Relaxed structures from a DFT study of interstitial H at the antiphase boundary on (110) in GaAs (F-43m); after sliding sideways from the ideal structure

They can include metastable forms, forms that only their symmetry keeps from distorting, and reference structures, such as a clean host or a free molecule. Many lattices were held, and may come from another functional. Learned potentials proposed many of the starting structures, and made any amorphous part.

A periodic cell with the fault and a point defect at one site (108 As, 108 Ga and 1 H atoms, charge +1), relaxed in r2SCAN:
217
Lattice="0 11.3437 0 -12.0318 0 0 0 0 36.1827" pbc="T T T"
Ga -9.593 2.67 0.967
Ga -2.097 2.938 0.963
Ga -5.985 2.976 0.964
H -11.055 3.812 0.954
As -7.965 4.441 0.953
As -4.027 4.432 0.952
As -0.315 4.645 0.95
Ga -10.023 8.662 0.964
Ga -6.015 8.654 0.964
Ga -2.021 8.671 0.964
As -8.016 10.075 0.951
As -4.019 10.087 0.951
As -0.002 10.068 0.952
Ga -0.017 0.131 2.948
Ga -7.981 0.109 2.98
Ga -4.011 0.146 2.961
As -10.009 1.519 3.042
As -6.009 1.574 2.987
As -2.005 1.571 2.993
Ga -8.027 5.828 2.992
Ga -4.025 5.829 2.974
Ga -0.035 5.914 3.047
As -6.025 7.249 2.985
As -10.024 7.257 2.985
As -2.048 7.29 3.005
Ga -10.014 3.036 5.011
Ga -6.009 3.009 4.998
Ga -2.012 3.016 4.999
As -8.009 4.428 4.978
As -4.012 4.429 4.969
As -0.004 4.424 4.969
Ga -10.029 8.69 5.001
Ga -6.01 8.676 5.003
Ga -2.022 8.714 5.016
As -8.013 10.083 4.987
As -4.025 10.113 4.975
As -0.002 10.105 4.968
As -10.03 1.5 6.959
As -6.019 1.502 6.965
As -2.009 1.499 6.96
As -10.029 7.17 6.96
As -6.012 7.165 6.965
As -2.007 7.174 6.96
Ga -8.022 0.047 7.076
Ga -4.017 0.048 7.077
Ga -0.004 0.045 7.071
Ga -8.022 5.719 7.08
Ga -4.007 5.712 7.074
Ga -0.002 5.716 7.076
Ga -8.023 4.215 8.966
Ga -4.009 4.213 8.964
Ga -0.003 4.212 8.964
Ga -8.024 9.886 8.963
Ga -4.011 9.886 8.963
Ga -0.002 9.885 8.961
As -10.028 2.761 9.062
As -6.018 2.764 9.065
As -2.007 2.758 9.062
As -10.028 8.432 9.061
As -6.017 8.433 9.062
As -2.007 8.432 9.063
Ga -10.028 1.237 11.032
Ga -6.017 1.238 11.033
Ga -2.006 1.236 11.033
Ga -10.029 6.91 11.033
Ga -6.017 6.91 11.033
Ga -2.007 6.91 11.033
As -8.023 5.502 11.055
As -4.012 5.501 11.053
As -0.002 5.501 11.052
As -8.023 11.172 11.053
As -4.012 11.172 11.054
As -0.001 11.171 11.051
As -10.028 2.68 13.025
As -6.017 2.68 13.026
As -2.006 2.68 13.025
As -10.028 8.352 13.026
As -6.017 8.352 13.026
As -2.006 8.352 13.026
Ga -8.022 4.095 13.057
Ga -4.012 4.095 13.057
Ga -0.001 4.095 13.056
Ga -8.022 9.767 13.057
Ga -4.012 9.767 13.057
Ga -0.001 9.767 13.056
Ga -10.027 1.259 15.039
Ga -6.016 1.258 15.039
Ga -2.005 1.259 15.039
As -8.022 5.515 15.049
As -4.01 5.515 15.049
As 0 5.515 15.049
Ga -10.027 6.931 15.04
Ga -6.016 6.93 15.039
Ga -2.005 6.931 15.04
As -8.022 11.187 15.049
As -4.01 11.187 15.049
As 0 11.187 15.048
As -10.025 2.679 17.046
As -6.015 2.679 17.045
As -2.004 2.679 17.046
Ga -8.02 4.095 17.048
Ga -4.009 4.095 17.048
Ga 0.001 4.096 17.047
As -10.026 8.351 17.046
As -6.015 8.351 17.045
As -2.004 8.351 17.046
Ga -8.02 9.767 17.048
Ga -4.009 9.767 17.048
Ga 0.001 9.768 17.047
As -12.03 5.517 19.043
As -8.019 5.516 19.043
As -4.009 5.516 19.043
As -12.03 11.188 19.043
As -8.019 11.188 19.043
As -4.009 11.188 19.043
Ga -10.024 1.259 19.055
Ga -6.014 1.26 19.054
Ga -2.003 1.26 19.055
Ga -10.024 6.932 19.055
Ga -6.014 6.932 19.054
Ga -2.003 6.932 19.055
Ga -12.029 4.097 21.037
Ga -8.018 4.097 21.038
Ga -4.008 4.096 21.037
Ga -12.029 9.769 21.038
Ga -8.018 9.769 21.038
Ga -4.008 9.768 21.038
As -10.024 2.681 21.066
As -6.013 2.681 21.065
As -2.002 2.682 21.066
As -10.024 8.354 21.066
As -6.013 8.353 21.065
As -2.002 8.354 21.066
As -12.028 5.503 23.039
As -8.018 5.502 23.038
As -4.006 5.502 23.038
As -12.028 11.175 23.039
As -8.018 11.174 23.039
As -4.006 11.175 23.038
Ga -10.023 1.24 23.062
Ga -6.012 1.239 23.061
Ga -2.001 1.24 23.061
Ga -10.023 6.912 23.061
Ga -6.012 6.91 23.061
Ga -2.001 6.912 23.061
As -10.022 2.763 25.03
As -6.011 2.763 25.028
As -2.001 2.763 25.029
As -10.022 8.435 25.029
As -6.011 8.434 25.028
As -2.001 8.435 25.028
Ga -12.028 4.216 25.131
Ga -8.016 4.217 25.131
Ga -4.007 4.217 25.131
Ga -12.027 9.888 25.131
Ga -8.016 9.888 25.131
Ga -4.007 9.888 25.13
Ga -12.027 0.046 27.021
Ga -8.016 0.047 27.019
Ga -4.007 0.047 27.019
Ga -12.028 5.72 27.018
Ga -8.017 5.722 27.018
Ga -4.006 5.72 27.019
As -10.022 1.501 27.131
As -6.012 1.502 27.129
As -2.001 1.5 27.13
As -10.023 7.175 27.13
As -6.011 7.174 27.13
As -2.001 7.174 27.129
Ga -10.022 3.024 29.09
Ga -6.013 3.025 29.087
Ga -2.001 3.021 29.089
As -12.029 4.431 29.118
As -8.018 4.433 29.117
As -4.005 4.43 29.117
Ga -10.023 8.696 29.091
Ga -6.011 8.696 29.09
Ga -2.001 8.694 29.09
As -12.028 10.106 29.123
As -8.017 10.104 29.119
As -4.006 10.105 29.119
Ga -12.03 0.166 31.119
Ga -8.017 0.165 31.114
Ga -4.013 0.168 31.112
As -10.024 1.582 31.098
As -6.015 1.583 31.091
As -2.004 1.58 31.097
Ga -12.027 5.835 31.111
Ga -8.016 5.838 31.109
Ga -4.004 5.83 31.113
As -6.007 7.246 31.09
As -10.023 7.251 31.095
As -2.002 7.252 31.094
Ga -10.01 3.016 33.093
Ga -6.005 2.987 33.104
Ga -2.008 2.996 33.103
As -8.006 4.413 33.112
As -4.009 4.413 33.12
As 0 4.411 33.119
Ga -10.025 8.668 33.101
Ga -6.007 8.654 33.099
Ga -2.019 8.69 33.085
As -12.03 10.088 33.121
As -8.01 10.068 33.103
As -4.02 10.096 33.114
Ga -0.033 5.914 35.036
Ga -7.98 0.111 35.104
Ga -4.009 0.146 35.123
Ga -0.014 0.13 35.137
As -10.006 1.522 35.073
As -6.007 1.575 35.125
As -2.002 1.571 35.119
Ga -8.026 5.828 35.095
Ga -4.024 5.829 35.111
As -6.024 7.25 35.127
As -10.023 7.257 35.127
As -2.046 7.29 35.108

A periodic cell with the fault and a point defect at one site (108 As, 108 Ga and 1 H atoms, charge +1), relaxed in r2SCAN:
217
Lattice="0 11.3437 0 -12.0318 0 0 0 0 36.1827" pbc="T T T"
Ga -5.999 2.994 0.941
Ga -1.999 2.995 0.923
Ga -9.99 3.079 0.868
As -4 4.416 0.944
As 0 4.422 0.945
As -7.977 4.455 0.925
Ga -2.044 8.618 0.93
As -0.017 10.028 0.882
As -8.021 10.08 0.935
As -4.015 10.083 0.941
Ga -10.009 8.64 0.966
Ga -6.014 8.657 0.952
Ga -7.926 0.106 2.95
Ga -4.037 0.14 2.95
Ga -8.002 5.837 2.949
Ga -0.436 11.178 2.944
H -10.991 0.958 2.965
As -5.994 1.597 2.978
As -2.059 1.608 2.977
As -9.713 1.809 2.98
Ga -4.008 5.822 2.95
Ga -0.001 5.828 2.951
As -10.022 7.235 2.978
As -2.007 7.243 2.977
As -6.004 7.255 2.978
Ga -5.997 3.017 5.002
Ga -1.997 3.016 5.021
As -3.997 4.432 4.962
As 0.001 4.437 4.961
As -7.976 4.47 4.978
Ga -2.045 8.643 5.011
Ga -10.011 8.664 4.977
Ga -6.016 8.68 4.99
As -0.019 10.048 5.018
As -8.023 10.098 4.971
As -4.017 10.1 4.965
Ga -9.99 3.101 5.08
As -10.018 1.501 6.964
As -6.012 1.5 6.96
As -2.015 1.498 6.971
As -10.024 7.173 6.959
As -6.007 7.182 6.967
As -2.014 7.15 6.977
Ga -8.012 0.043 7.073
Ga -4.016 0.034 7.073
Ga -0.007 0.064 7.088
Ga -12.028 5.712 7.074
Ga -8.005 5.735 7.088
Ga -4.02 5.701 7.076
Ga -12.03 4.214 8.966
Ga -8.019 4.217 8.965
Ga -4.017 4.21 8.969
Ga -12.024 9.883 8.965
Ga -8.017 9.887 8.965
Ga -4.007 9.888 8.969
As -10.025 2.76 9.069
As -6.019 2.755 9.066
As -2.006 2.763 9.069
As -10.022 8.432 9.062
As -6.01 8.436 9.07
As -2.002 8.433 9.064
Ga -10.025 1.236 11.039
Ga -6.016 1.236 11.038
Ga -2.004 1.239 11.039
Ga -10.025 6.909 11.036
Ga -6.015 6.91 11.038
Ga -2.004 6.911 11.037
As -8.02 5.5 11.056
As -4.01 5.502 11.055
As 0.001 5.501 11.054
As -8.021 11.17 11.056
As -4.008 11.174 11.057
As 0.001 11.172 11.054
As -10.026 2.68 13.029
As -6.015 2.68 13.029
As -2.004 2.681 13.03
As -10.027 8.351 13.028
As -6.015 8.352 13.03
As -2.005 8.351 13.03
Ga -8.021 4.095 13.061
Ga -4.01 4.096 13.06
Ga 0.001 4.096 13.06
Ga -8.021 9.766 13.061
Ga -4.01 9.767 13.061
Ga 0 9.766 13.059
Ga -10.027 1.258 15.045
Ga -6.016 1.258 15.043
Ga -2.005 1.258 15.045
Ga -10.027 6.93 15.044
Ga -6.016 6.93 15.044
Ga -2.005 6.93 15.045
As -8.022 5.515 15.052
As -4.011 5.514 15.052
As 0 5.515 15.052
As -8.022 11.186 15.052
As -4.011 11.187 15.052
As 0 11.186 15.051
As -10.027 2.678 17.049
As -6.017 2.678 17.048
As -2.006 2.678 17.049
As -6.016 8.35 17.049
As -10.027 8.35 17.049
As -2.006 8.35 17.049
Ga -8.022 4.094 17.052
Ga -4.011 4.094 17.052
Ga 0 4.094 17.051
Ga -8.022 9.766 17.052
Ga -4.011 9.766 17.052
Ga 0 9.766 17.051
As -8.021 5.515 19.046
As -4.011 5.515 19.046
As 0 5.515 19.045
As -8.022 11.187 19.046
As -4.011 11.187 19.046
As 0 11.187 19.045
Ga -10.027 1.258 19.06
Ga -6.016 1.258 19.059
Ga -2.005 1.258 19.059
Ga -10.027 6.93 19.059
Ga -6.016 6.93 19.059
Ga -2.005 6.93 19.059
Ga -8.021 4.095 21.042
Ga -4.011 4.095 21.041
Ga 0 4.096 21.041
Ga -8.021 9.767 21.042
Ga -4.011 9.767 21.041
Ga 0 9.767 21.041
As -10.027 2.68 21.069
As -6.016 2.68 21.068
As -2.005 2.68 21.068
As -10.027 8.352 21.069
As -6.016 8.351 21.068
As -2.005 8.352 21.068
As -8.021 5.501 23.042
As -4.011 5.501 23.041
As 0 5.501 23.042
As -8.021 11.172 23.042
As -4.011 11.173 23.041
As 0 11.173 23.041
Ga -10.026 1.238 23.066
Ga -6.016 1.237 23.065
Ga -2.006 1.238 23.065
Ga -10.026 6.91 23.066
Ga -6.016 6.909 23.065
Ga -2.006 6.91 23.066
As -10.026 2.762 25.032
As -6.016 2.761 25.031
As -2.006 2.761 25.031
As -10.026 8.434 25.032
As -6.016 8.433 25.031
As -2.006 8.433 25.031
Ga -8.021 4.215 25.135
Ga -4.011 4.215 25.135
Ga 0 4.214 25.135
Ga -8.021 9.887 25.136
Ga -4.011 9.887 25.135
Ga 0 9.886 25.135
Ga -8.021 0.047 27.024
Ga -4.011 0.047 27.023
Ga 0 0.047 27.023
Ga -8.021 5.719 27.023
Ga -4.011 5.719 27.022
Ga 0 5.719 27.022
As -10.026 1.501 27.133
As -6.016 1.502 27.132
As -2.005 1.501 27.132
As -10.026 7.173 27.133
As -6.016 7.173 27.132
As -2.005 7.173 27.132
Ga -10.026 3.025 29.092
Ga -6.016 3.025 29.092
Ga -2.004 3.026 29.091
As -8.021 4.434 29.122
As -4.01 4.434 29.122
As 0.001 4.434 29.122
Ga -10.026 8.695 29.094
Ga -6.015 8.695 29.092
Ga -2.005 8.695 29.092
As -8.021 10.103 29.122
As -4.01 10.105 29.121
As 0 10.104 29.123
Ga -12.03 0.166 31.117
Ga -8.02 0.164 31.117
Ga -4.009 0.168 31.115
As -10.025 1.581 31.094
As -6.016 1.579 31.094
As -2.003 1.582 31.093
Ga -12.03 5.839 31.118
Ga -8.021 5.837 31.118
Ga -4.011 5.838 31.117
As -10.025 7.254 31.1
As -6.016 7.254 31.096
As -2.004 7.253 31.096
Ga -10.026 3.001 33.097
Ga -6.018 2.995 33.099
Ga -2.006 3.004 33.094
As -12.03 4.416 33.121
As -8.019 4.417 33.12
As -4.015 4.411 33.115
Ga -10.023 8.675 33.105
Ga -6.009 8.677 33.098
Ga -2.005 8.675 33.099
As -12.028 10.091 33.122
As -8.018 10.089 33.122
As -4.007 10.092 33.117
Ga -8.013 0.16 35.115
Ga -4.016 0.153 35.116
Ga -0.011 0.182 35.102
As -10.021 1.578 35.118
As -6.013 1.58 35.12
As -2.016 1.581 35.111
Ga -12.029 5.833 35.113
Ga -4.017 5.819 35.11
Ga -8.004 5.855 35.098
As -2.013 7.233 35.101
As -10.023 7.254 35.122
As -6.003 7.263 35.114

A periodic cell with the fault and a point defect at one site (108 As, 108 Ga and 1 H atoms, charge +1), relaxed in r2SCAN:
217
Lattice="0 11.3437 0 -12.0318 0 0 0 0 36.1827" pbc="T T T"
Ga -10.025 3.043 0.835
Ga -6.008 2.989 0.942
Ga -2.009 2.989 0.943
As -8.008 4.419 0.941
As -4.008 4.412 0.942
As -0.01 4.42 0.941
Ga -5.995 8.638 0.935
Ga -2.026 8.637 0.934
Ga -10.025 8.654 0.936
As -8.001 10.047 0.905
As -0.02 10.043 0.901
As -4.01 10.082 0.942
As -10.027 1.359 2.652
Ga -7.933 0.075 2.914
Ga -0.086 0.07 2.908
Ga -4.007 0.152 2.945
Ga -4.007 5.823 2.944
Ga -12.019 5.852 2.928
Ga -8.028 5.852 2.927
As -6.008 1.583 2.971
As -2.007 1.583 2.971
As -6.01 7.249 2.975
As -2.006 7.25 2.975
As -10.024 7.267 2.974
H -10.056 2.184 3.952
Ga -5.994 2.994 4.995
Ga -2.017 2.995 4.996
As -4.006 4.432 4.956
As -7.957 4.487 4.97
As -0.054 4.487 4.972
Ga -10.023 8.693 4.986
Ga -6.009 8.691 4.981
Ga -2.005 8.692 4.981
As -12.027 10.107 4.963
As -8.019 10.106 4.965
As -4.007 10.108 4.957
Ga -10.02 3.339 5.426
As -10.021 1.501 7.038
As -6.002 1.506 6.968
As -2.01 1.506 6.967
As -10.021 7.186 6.962
As -5.995 7.195 6.965
As -2.016 7.196 6.965
Ga -7.992 0.048 7.068
Ga -4.005 0.036 7.065
Ga -0.019 0.048 7.067
Ga -4.005 5.714 7.066
Ga -7.994 5.755 7.102
Ga -0.017 5.756 7.103
Ga -8.009 4.229 8.979
Ga -4.005 4.226 8.964
Ga -0.002 4.229 8.978
Ga -12.023 9.895 8.966
Ga -8.019 9.895 8.967
Ga -4.005 9.904 8.971
As -10.022 2.782 9.123
As -6.009 2.768 9.069
As -2.002 2.768 9.069
As -10.021 8.441 9.067
As -6.007 8.448 9.07
As -2.003 8.448 9.07
Ga -6.013 1.248 11.042
Ga -2.002 1.248 11.042
Ga -10.023 6.92 11.042
Ga -6.01 6.922 11.04
Ga -2.004 6.922 11.04
Ga -10.022 1.237 11.074
As -8.016 5.514 11.066
As -4.007 5.51 11.055
As 0.001 5.514 11.066
As -12.03 11.179 11.059
As -8.015 11.178 11.06
As -4.007 11.184 11.061
As -10.025 2.691 13.048
As -6.014 2.688 13.033
As -2.004 2.688 13.033
As -10.025 8.358 13.034
As -6.012 8.359 13.034
As -2.005 8.359 13.034
Ga -8.018 4.103 13.068
Ga -4.009 4.104 13.061
Ga -0.001 4.104 13.068
Ga -8.018 9.771 13.065
Ga -4.009 9.776 13.065
Ga 0 9.772 13.063
Ga -6.016 1.263 15.048
Ga -2.006 1.264 15.048
Ga -10.027 6.935 15.049
Ga -6.015 6.935 15.048
Ga -2.007 6.936 15.049
Ga -10.027 1.262 15.057
As -8.021 5.521 15.058
As -4.011 5.519 15.055
As -0.001 5.522 15.058
As -8.021 11.191 15.055
As -4.011 11.193 15.056
As -0.001 11.192 15.055
As -10.029 2.682 17.057
As -6.018 2.681 17.052
As -2.007 2.681 17.052
Ga -8.023 4.098 17.057
Ga -4.013 4.097 17.054
Ga -0.003 4.098 17.056
As -10.028 8.354 17.053
As -6.017 8.353 17.052
As -2.008 8.354 17.053
Ga -8.022 9.769 17.055
Ga -4.013 9.77 17.055
Ga -0.002 9.769 17.053
As -8.023 5.517 19.049
As -4.013 5.516 19.048
As -0.003 5.517 19.049
As -8.023 11.188 19.048
As -4.013 11.188 19.048
As -0.003 11.188 19.047
Ga -10.029 1.259 19.064
Ga -6.018 1.26 19.063
Ga -2.008 1.259 19.062
Ga -10.029 6.931 19.062
Ga -6.018 6.932 19.063
Ga -2.008 6.931 19.062
Ga -8.023 4.094 21.044
Ga -4.013 4.094 21.043
Ga -0.003 4.095 21.044
Ga -8.023 9.766 21.043
Ga -4.012 9.766 21.043
Ga -0.003 9.766 21.042
As -10.029 2.68 21.071
As -6.018 2.679 21.071
As -2.008 2.679 21.07
As -10.029 8.351 21.07
As -6.018 8.351 21.071
As -2.008 8.351 21.07
As -8.022 5.499 23.043
As -4.012 5.498 23.042
As -0.002 5.499 23.043
As -8.023 11.17 23.042
As -4.012 11.17 23.043
As -0.002 11.17 23.041
Ga -10.028 1.235 23.066
Ga -6.017 1.234 23.067
Ga -2.007 1.235 23.067
Ga -10.028 6.907 23.067
Ga -6.017 6.906 23.067
Ga -2.007 6.907 23.067
As -10.027 2.758 25.028
As -6.017 2.757 25.031
As -2.006 2.757 25.031
As -10.027 8.429 25.031
As -6.016 8.429 25.031
As -2.007 8.429 25.031
Ga -8.022 4.21 25.136
Ga -4.012 4.21 25.135
Ga -0.001 4.21 25.135
Ga -8.022 9.882 25.135
Ga -4.012 9.883 25.137
Ga -0.001 9.882 25.134
Ga -8.021 0.042 27.022
Ga -4.011 0.042 27.024
Ga 0 0.041 27.021
Ga -8.021 5.713 27.023
Ga -4.011 5.713 27.022
Ga 0 5.713 27.023
As -10.027 1.496 27.127
As -6.016 1.495 27.132
As -2.005 1.495 27.132
As -10.027 7.166 27.131
As -6.015 7.167 27.13
As -2.006 7.166 27.13
Ga -10.026 3.019 29.083
Ga -6.016 3.017 29.092
Ga -2.005 3.017 29.092
As -8.02 4.427 29.12
As -4.01 4.425 29.119
As 0 4.427 29.121
Ga -10.026 8.687 29.091
Ga -6.014 8.688 29.091
Ga -2.005 8.688 29.091
As -8.02 10.095 29.117
As -4.01 10.097 29.121
As 0 10.096 29.117
Ga -8.019 0.155 31.111
Ga -4.01 0.157 31.118
Ga 0 0.156 31.112
As -10.025 1.569 31.077
As -6.016 1.571 31.093
As -2.004 1.572 31.092
Ga -8.019 5.831 31.117
Ga -4.009 5.828 31.116
Ga 0 5.831 31.117
As -10.025 7.245 31.094
As -6.013 7.245 31.093
As -2.006 7.245 31.092
Ga -10.025 2.995 33.07
Ga -6.015 2.989 33.098
Ga -2.003 2.99 33.097
As -8.019 4.407 33.117
As -4.009 4.4 33.112
As 0.001 4.408 33.117
Ga -10.025 8.664 33.099
Ga -6.011 8.663 33.099
Ga -2.007 8.663 33.098
As -8.018 10.078 33.113
As -4.009 10.082 33.12
As 0 10.078 33.112
Ga -8.008 0.153 35.101
Ga -4.009 0.151 35.116
Ga -0.01 0.154 35.1
As -10.025 1.563 35.074
As -6.011 1.575 35.119
As -2.007 1.576 35.119
Ga -8.016 5.829 35.108
Ga -4.01 5.81 35.105
Ga -0.002 5.831 35.108
As -10.024 7.241 35.114
As -6.006 7.235 35.109
As -2.014 7.234 35.108

A periodic cell with the fault and a point defect at one site (108 As, 108 Ga and 1 H atoms, charge +1), relaxed in r2SCAN:
217
Lattice="0 11.3437 0 -12.0318 0 0 0 0 36.1827" pbc="T T T"
Ga -10.009 3.015 0.935
Ga -6.005 2.99 0.946
Ga -2.01 2.997 0.944
As -8.006 4.416 0.929
As -4.009 4.417 0.937
As 0.001 4.411 0.931
Ga -10.025 8.672 0.942
Ga -6.008 8.657 0.938
Ga -2.016 8.695 0.929
As -12.029 10.095 0.942
As -8.009 10.07 0.917
As -4.021 10.099 0.933
Ga -0.028 5.912 2.849
Ga -7.977 0.112 2.917
Ga -4.007 0.15 2.94
As -9.998 1.528 2.922
Ga -8.026 5.834 2.909
Ga -4.023 5.835 2.924
Ga -0.01 0.141 2.957
As -6.006 1.578 2.969
As -2.002 1.576 2.963
As -10.023 7.26 2.97
As -6.023 7.254 2.97
As -2.041 7.29 2.952
H -11.123 3.717 4.929
As -0.31 4.655 4.943
Ga -9.577 2.698 4.995
Ga -5.991 3.005 4.979
Ga -2.112 2.979 4.971
As -7.966 4.471 4.96
As -4.039 4.459 4.952
Ga -10.021 8.688 4.98
Ga -6.011 8.681 4.979
Ga -2.015 8.694 4.981
As -12.03 10.091 4.956
As -8.014 10.095 4.95
As -4.014 10.106 4.954
As -10.008 1.426 7.018
As -6.007 1.5 6.954
As -2.007 1.5 6.953
As -10.022 7.18 6.953
As -6.018 7.175 6.956
As -2.03 7.203 6.975
Ga -4.01 0.032 7.062
Ga -0.03 0.013 7.056
Ga -8.021 5.718 7.098
Ga -4.02 5.716 7.074
Ga -0.022 5.776 7.134
Ga -7.971 11.337 7.075
Ga -8.001 4.211 8.975
Ga -4.007 4.215 8.962
Ga 0 4.201 8.964
Ga -8.002 9.864 8.981
Ga -4.015 9.897 8.969
Ga 0 9.888 8.974
As -10.012 2.765 9.072
As -6.006 2.752 9.063
As -2.005 2.755 9.058
As -10.023 8.433 9.062
As -6.002 8.417 9.07
As -2.013 8.447 9.081
Ga -10.021 1.236 11.045
Ga -6.012 1.239 11.042
Ga -2.002 1.238 11.038
Ga -10.022 6.909 11.035
Ga -6.005 6.902 11.043
Ga -2.001 6.907 11.039
As -12.025 5.496 11.051
As -8.016 5.5 11.061
As -4.002 5.493 11.057
As -12.027 11.175 11.059
As -8.016 11.171 11.056
As -4.009 11.176 11.06
As -10.022 2.68 13.032
As -6.013 2.68 13.032
As -2.001 2.678 13.029
As -10.022 8.35 13.028
As -2 8.35 13.031
As -6.011 8.35 13.03
Ga -12.029 4.095 13.061
Ga -8.018 4.096 13.067
Ga -4.006 4.093 13.064
Ga -12.027 9.765 13.063
Ga -8.017 9.765 13.062
Ga -4.006 9.766 13.063
Ga -10.024 1.257 15.048
Ga -6.013 1.257 15.047
Ga -2.002 1.257 15.046
Ga -10.024 6.93 15.047
Ga -6.012 6.93 15.047
Ga -2.002 6.93 15.048
As -12.029 5.514 15.052
As -8.019 5.516 15.056
As -4.007 5.514 15.053
As -12.028 11.185 15.053
As -8.018 11.185 15.053
As -4.007 11.185 15.054
As -2.003 2.677 17.05
As -10.024 2.678 17.051
As -6.014 2.677 17.051
Ga -12.03 4.094 17.053
Ga -8.019 4.094 17.055
Ga -4.009 4.094 17.054
As -10.025 8.35 17.05
As -6.014 8.349 17.051
As -2.004 8.35 17.051
Ga -12.03 9.766 17.055
Ga -8.019 9.766 17.055
Ga -4.009 9.766 17.055
As -8.021 5.515 19.048
As -4.01 5.514 19.047
As 0.001 5.514 19.046
As -8.021 11.187 19.048
As -4.01 11.187 19.048
As 0.001 11.186 19.048
Ga -10.026 1.258 19.063
Ga -6.015 1.258 19.063
Ga -2.004 1.258 19.062
Ga -10.026 6.93 19.062
Ga -6.015 6.93 19.063
Ga -2.004 6.929 19.063
Ga -8.022 4.095 21.045
Ga -4.011 4.095 21.045
Ga 0 4.094 21.044
Ga -8.022 9.766 21.045
Ga -4.011 9.766 21.045
Ga 0 9.766 21.045
As -10.027 2.679 21.071
As -6.016 2.679 21.072
As -2.006 2.679 21.07
As -10.027 8.351 21.071
As -6.016 8.351 21.072
As -2.006 8.351 21.071
As -8.023 5.5 23.045
As -4.012 5.5 23.044
As -0.001 5.501 23.044
As -8.023 11.172 23.044
As -4.012 11.172 23.044
As -0.001 11.173 23.044
Ga -10.028 1.238 23.07
Ga -6.017 1.237 23.07
Ga -2.007 1.238 23.069
Ga -10.028 6.909 23.069
Ga -6.017 6.908 23.069
Ga -2.007 6.909 23.069
As -10.028 2.761 25.035
As -6.018 2.761 25.034
As -2.007 2.761 25.034
As -10.028 8.432 25.035
As -6.017 8.432 25.034
As -2.007 8.432 25.034
Ga -8.023 4.215 25.14
Ga -4.012 4.215 25.139
Ga -0.002 4.215 25.138
Ga -8.023 9.886 25.139
Ga -4.012 9.886 25.139
Ga -0.002 9.886 25.139
Ga -8.023 0.047 27.026
Ga -4.013 0.047 27.026
Ga -0.002 0.047 27.027
Ga -8.023 5.719 27.027
Ga -4.013 5.719 27.027
Ga -0.002 5.719 27.026
As -10.029 1.5 27.136
As -6.018 1.501 27.135
As -2.008 1.501 27.136
As -10.028 7.172 27.136
As -6.018 7.173 27.135
As -2.007 7.173 27.136
Ga -10.029 3.024 29.097
Ga -6.018 3.024 29.097
Ga -2.007 3.024 29.097
As -8.023 4.433 29.125
As -4.013 4.433 29.125
As -0.002 4.433 29.125
Ga -10.029 8.696 29.097
Ga -6.017 8.696 29.096
Ga -2.007 8.696 29.097
As -8.023 10.105 29.124
As -4.013 10.105 29.124
As -0.002 10.105 29.126
Ga -8.022 0.166 31.119
Ga -4.012 0.166 31.12
Ga -0.001 0.166 31.122
As -10.028 1.581 31.1
As -6.017 1.582 31.099
As -2.006 1.582 31.099
Ga -8.023 5.84 31.119
Ga -4.011 5.84 31.12
Ga -0.002 5.84 31.119
As -10.029 7.255 31.099
As -6.017 7.254 31.098
As -2.007 7.256 31.099
Ga -10.027 3.004 33.104
Ga -6.017 3.005 33.102
Ga -2.006 3.002 33.104
As -8.023 4.419 33.119
As -4.01 4.417 33.12
As -0.001 4.418 33.119
Ga -10.028 8.675 33.105
Ga -6.015 8.674 33.104
Ga -2.005 8.675 33.105
As -8.022 10.09 33.121
As -4.011 10.091 33.122
As 0 10.092 33.126
Ga -8.019 0.166 35.11
Ga -4.015 0.169 35.111
Ga -0.001 0.169 35.118
As -10.026 1.584 35.123
As -6.017 1.586 35.117
As -2.006 1.583 35.121
Ga -12.03 5.838 35.108
Ga -8.018 5.84 35.107
Ga -4.005 5.833 35.111
As -6.01 7.248 35.116
As -10.026 7.254 35.121
As -2.004 7.256 35.123
